Relaxed point defects in LaMo6Te8 (R-3)

Each is one defect in a periodic cell, named by the atoms that it adds and removes. Nearby atoms may have rearranged, and its site needn't be the most stable one. Unless it was free, the lattice is the bulk crystal's, which may come from another functional.

One interstitial H atom (HLa3Mo18Te24), relaxed in r2SCAN with the lattice free:
46
Lattice="-10.1938 0 0 5.0969 8.8281 0 15.2907 8.8281 -12.8355" pbc="T T T"
Mo 14.429 13.415 -11.856
Mo 16.905 14.64 -11.856
Mo 14.606 16.171 -11.856
Te 12.077 8.572 -11.805
Te 6.491 11.802 -11.805
Te 12.081 15.025 -11.805
Te 10.216 11.799 -11.67
H 15.313 14.742 -10.715
Te 5.12 8.857 -9.759
Mo 11.1 7.241 -9.573
Te 8.845 8.854 -9.624
Te 13.453 12.084 -9.624
Mo 5.827 13.313 -9.573
Te 8.352 14.459 -9.624
Mo 13.722 14.844 -9.573
La 10.216 11.799 -8.57
Mo 4.258 7.563 -7.553
Mo 6.67 8.758 -7.553
Mo 4.43 10.249 -7.553
Te 6.493 5.903 -7.541
Te 1.874 9.144 -7.541
Te 6.991 11.523 -7.541
Te 0.023 5.914 -7.407
Te 10.216 11.799 -5.464
Te 3.256 6.185 -5.35
Mo 5.809 7.464 -5.334
Te 8.365 8.579 -5.35
Mo 3.568 8.956 -5.334
Mo 5.981 10.151 -5.334
Te 3.737 11.806 -5.35
La 0.023 5.914 -4.297
Mo -3.523 2.872 -3.259
Mo 4.43 4.364 -3.259
Mo -0.839 10.506 -3.259
Te 1.874 3.249 -3.244
Te -3.211 5.643 -3.244
Te 1.405 8.85 -3.244
Te 5.12 8.857 -3.13
Te 0.023 5.914 -1.187
Te -1.829 2.684 -1.053
Te 3.746 5.925 -1.053
Te -1.849 9.133 -1.053
Mo -4.385 1.579 -1.04
Mo -6.625 3.07 -1.04
Mo -4.213 4.265 -1.04
La 0.023 0.029 -0.023
